Relaxed structures: AuAgC4N4

In AuAgC4N4, one N atom in 16 (site 2 of 2) was replaced by Ge, As or Se. All runs used one cell of 40 atoms, in which the atoms and the lattice relaxed.

AuAgC4N4 (P2/c), relaxed in r2SCAN+D3(BJ)-ATM:
{"group": "P2/c", "cell": {"a": 6.153, "b": 5.116, "c": 12.865, "beta": 110.11}, "sites": [["Ag", "2e", 0, 0.2922, 0.25], ["Au", "2b", 0.5, 0.5, 0], ["C", "4g", 0.305, 0.4731, 0.0952], ["C", "4g", 0.3314, 0.1975, 0.9107], ["N", "4g", 0.1928, 0.4518, 0.1504], ["N", "4g", 0.2422, 0.013, 0.8636]]}

AuAgC4N4 (P2/c), relaxed in HSE06:
{"group": "P2/c", "cell": {"a": 5.959, "b": 5.499, "c": 13.723, "beta": 102.84}, "sites": [["Ag", "2e", 0, 0.1589, 0.25], ["Au", "2b", 0.5, 0.5, 0], ["C", "4g", 0.3056, 0.4143, 0.0957], ["C", "4g", 0.3437, 0.2391, 0.9092], ["N", "4g", 0.1927, 0.3589, 0.1498], ["N", "4g", 0.2505, 0.0882, 0.8579]]}

As substituting for N (site 2 of 2) in AuAgC4N4 (P2/c), 1 in 16, relaxed in r2SCAN:
40
Lattice="-5.702 5.5284 0.0592 -5.7981 -5.6351 0.0166 1.4895 0.0587 12.652" pbc="T T T"
C -4.537 -2.478 1.14
C -2.416 1.131 1.052
C -8.201 1.08 1.18
C -4.478 3.052 1.168
N -2.133 0.195 1.663
N -5.437 -2.224 1.816
N -7.956 0.151 1.82
N -5.386 3.239 1.853
Ag -1.158 -1.278 3.094
Ag -6.876 -1.346 3.263
As -5.063 -5.203 3.973
N -8.373 -2.389 4.51
N -5.892 0.22 4.592
N -2.477 -1.866 4.676
C -5.196 -4.115 5.221
C -5.563 1.111 5.246
C -3.444 2.993 5.208
C -3.366 -2.126 5.362
Au -4.998 2.634 6.412
Au -4.924 -2.623 6.498
C -6.494 -3.16 7.598
C -6.569 2.296 7.591
C -4.46 4.169 7.569
C -4.573 -1.033 7.697
N -9.963 -0.558 8.233
N -1.597 2.192 8.244
N -4.345 -0.073 8.297
N -7.486 2.082 8.257
Ag -9.054 1.098 9.452
Ag -3.09 1.357 9.584
N -4.778 -3.413 10.742
N -2.154 -0.271 10.911
N -4.625 2.207 10.917
N -7.966 -0.264 10.996
C -5.669 -3.182 11.437
C -1.914 -1.222 11.517
C -7.701 -1.227 11.576
C -5.568 2.379 11.558
Au -1.466 -2.809 12.638
Au -1.425 2.79 12.622

As substituting for N (site 2 of 2) in AuAgC4N4 (P2/c), 1 in 16, relaxed in PBEsol:
40
Lattice="-5.6835 5.6389 -0.0807 -5.7147 -5.681 -0.0462 1.7002 -0.0385 12.695" pbc="T T T"
C -2.42 1.215 1.005
C -4.474 3.168 1.024
C -4.485 -2.419 1.128
C -8.158 1.213 1.055
N -7.875 0.309 1.727
N -2.1 0.315 1.662
N -5.396 3.424 1.681
N -5.379 -2.103 1.798
Ag -1.173 -1.16 2.98
Ag -6.793 -1.078 3.102
As -4.974 -5.38 4.004
N -8.169 -2.213 4.338
N -5.755 0.351 4.428
N -2.445 -1.887 4.5
C -5.392 1.215 5.114
C -3.309 3.146 5.102
C -5.099 -4.209 5.187
C -3.302 -2.184 5.224
Au -4.819 2.694 6.315
Au -4.788 -2.702 6.426
C -6.347 2.263 7.505
C -4.27 4.187 7.508
C -6.289 -3.276 7.588
C -4.377 -1.128 7.609
N -9.66 -0.605 8.132
N -4.077 -0.197 8.236
N -7.249 1.978 8.177
N -1.443 2.069 8.328
Ag -8.71 0.933 9.377
Ag -2.889 1.115 9.593
N -4.456 -3.653 10.7
N -7.646 -0.408 10.815
N -4.399 2.063 10.823
N -1.964 -0.423 10.892
C -5.362 -3.359 11.362
C -7.371 -1.36 11.418
C -1.684 -1.356 11.524
C -5.341 2.31 11.454
Au -1.207 2.732 12.565
Au -1.232 -2.914 12.67

As substituting for N (site 2 of 2) in AuAgC4N4 (P2/c), 1 in 16, relaxed in r2SCAN+D3(BJ)-ATM:
40
Lattice="-5.7136 5.3988 0.1088 -5.8076 -5.5011 0.0736 1.3735 0.0504 12.4359" pbc="T T T"
C -4.547 -2.435 1.133
C -2.378 1.04 1.072
C -8.181 1.05 1.222
C -4.497 2.87 1.242
N -2.079 0.096 1.661
N -5.458 -2.217 1.806
N -7.944 0.113 1.852
N -5.402 3.005 1.944
Ag -1.11 -1.344 3.153
Ag -6.933 -1.457 3.263
As -10.682 0.28 3.952
N -8.439 -2.477 4.484
N -6.005 0.127 4.619
N -2.487 -1.809 4.713
C -5.195 -4.066 5.11
C -3.508 2.839 5.138
C -5.669 1.036 5.246
C -3.402 -2.075 5.362
Au -4.999 -2.599 6.425
Au -5.066 2.581 6.358
C -6.612 -3.14 7.452
C -4.495 4.14 7.462
C -6.633 2.328 7.562
C -4.729 -1.032 7.668
N -1.735 2.108 8.01
N -10.004 -0.437 8.157
N -4.568 -0.077 8.297
N -7.54 2.158 8.252
Ag -3.429 -4.172 9.301
Ag -3.243 1.44 9.39
N -4.923 -3.228 10.605
N -2.281 -0.172 10.727
N -4.732 2.281 10.752
N -8.163 -0.207 10.956
C -5.812 -3.052 11.318
C -2.046 -1.134 11.318
C -5.676 2.406 11.402
C -7.893 -1.18 11.513
Au -1.575 -2.719 12.425
Au -1.557 2.696 12.464

Se substituting for N (site 2 of 2) in AuAgC4N4 (P2/c), 1 in 16, spin-polarized, relaxed in r2SCAN:
40
Lattice="-6.2906 4.8592 -0.1504 -6.4602 -5.0343 -0.2274 2.2385 0.1207 12.716" pbc="T T T"
Au -9.328 2.071 -0.18
C -2.561 0.971 0.889
C -8.645 0.598 1.002
C -4.863 2.609 0.992
C -4.71 -2.586 1.051
N -2.186 0.055 1.479
N -5.681 -2.412 1.65
N -8.23 -0.276 1.637
N -5.802 2.691 1.656
Ag -7.674 3.188 2.583
Ag -7.177 -1.775 3.254
N -9.294 -2.124 4.05
N -2.884 -2.192 4.173
N -6.371 0.231 4.334
C -6.417 -3.209 4.71
Se -0.308 0.15 4.782
C -3.782 -2.207 4.898
C -5.964 1.057 5.032
C -3.695 2.729 5.023
Au -5.359 -2.209 6.133
Au -5.249 2.474 6.248
C -6.909 -2.423 7.379
C -4.391 -0.93 7.416
C -6.838 2.229 7.428
C -4.535 3.915 7.434
N -10.605 -0.223 7.82
N -3.891 -0.085 8.027
N -7.779 -2.643 8.106
N -7.796 2.083 8.053
Ag -3.329 -3.467 9.219
Ag -2.789 1.261 9.515
N -4.919 -2.61 10.482
N -8.521 0.098 10.729
N -4.466 1.965 10.808
N -1.789 -0.295 10.87
C -5.856 -2.514 11.148
C -8.15 -0.857 11.265
C -5.43 2.047 11.437
C -1.439 -1.189 11.509
Au -7.471 -2.411 12.309

Se substituting for N (site 2 of 2) in AuAgC4N4 (P2/c), 1 in 16, spin-polarized, relaxed in PBEsol:
40
Lattice="-6.2113 4.9429 -0.2517 -6.3373 -5.0641 -0.28 2.3534 0.0466 12.8361" pbc="T T T"
Au -9.086 2.073 -0.203
C -2.671 1.158 0.799
C -4.896 2.885 0.851
C -8.444 0.612 1.004
C -4.534 -2.585 1.112
N -2.282 0.286 1.456
N -5.829 3.039 1.522
N -5.51 -2.363 1.7
N -8.045 -0.264 1.656
Ag -1.348 -1.158 2.775
Ag -6.964 -1.78 3.254
N -9.003 -2.198 3.994
N -2.762 -1.885 4.181
N -6.243 0.192 4.28
C -6.163 -3.209 4.664
Se 0.065 0.144 4.695
C -3.654 -2.009 4.915
C -5.853 1.055 4.952
C -3.569 2.704 4.986
Au -5.205 -2.216 6.148
Au -5.159 2.48 6.155
C -6.769 2.238 7.288
C -6.7 -2.641 7.392
C -4.441 3.882 7.369
C -4.3 -0.992 7.499
N -10.357 -0.323 7.746
N -7.739 2.055 7.899
N -3.77 -0.219 8.188
N -1.191 2.084 8.415
Ag -3.221 -3.698 9.216
Ag -2.532 0.92 9.65
N -4.764 -2.792 10.416
N -8.263 0.123 10.57
N -1.524 -0.549 10.949
N -4.114 1.743 10.929
C -5.7 -2.601 11.074
C -7.905 -0.819 11.148
C -5.085 1.887 11.549
C -1.143 -1.392 11.651
Au -7.294 -2.362 12.231

Se substituting for N (site 2 of 2) in AuAgC4N4 (P2/c), 1 in 16, spin-polarized, relaxed in r2SCAN+D3(BJ)-ATM:
40
Lattice="-6.2797 4.7524 -0.1055 -6.4465 -4.9206 -0.1664 2.1364 0.1004 12.4552" pbc="T T T"
Au -9.359 2.078 -0.162
C -2.419 0.888 0.944
C -4.745 -2.56 1.044
C -8.626 0.59 0.968
C -4.8 2.408 1.073
N -2.022 -0.038 1.505
N -8.187 -0.298 1.564
N -5.72 -2.452 1.651
N -5.74 2.456 1.737
Ag -7.644 2.891 2.625
Ag -7.23 -1.816 3.215
N -9.375 -2.005 3.951
N -2.935 -2.423 4.072
N -6.384 0.172 4.304
C -6.579 -3.238 4.723
C -3.836 -2.396 4.792
Se -0.723 0.065 4.892
C -3.766 2.735 4.891
C -5.974 1.001 4.995
Au -5.391 -2.244 6.042
Au -5.26 2.446 6.175
C -4.323 -0.947 7.224
C -6.933 -2.27 7.31
C -4.556 3.922 7.315
C -6.791 2.171 7.422
N -10.636 -0.068 7.724
N -3.791 -0.07 7.761
N -7.826 -2.394 8.032
N -7.725 2.033 8.083
Ag -3.338 -3.273 9.133
Ag -2.925 1.4 9.269
N -4.934 -2.408 10.368
N -4.634 2.045 10.511
N -1.947 -0.133 10.69
N -8.698 0.049 10.67
C -5.876 -2.394 11.035
C -8.271 -0.898 11.174
C -5.581 2.098 11.166
C -1.611 -1.064 11.284
Au -1.048 2.503 12.36
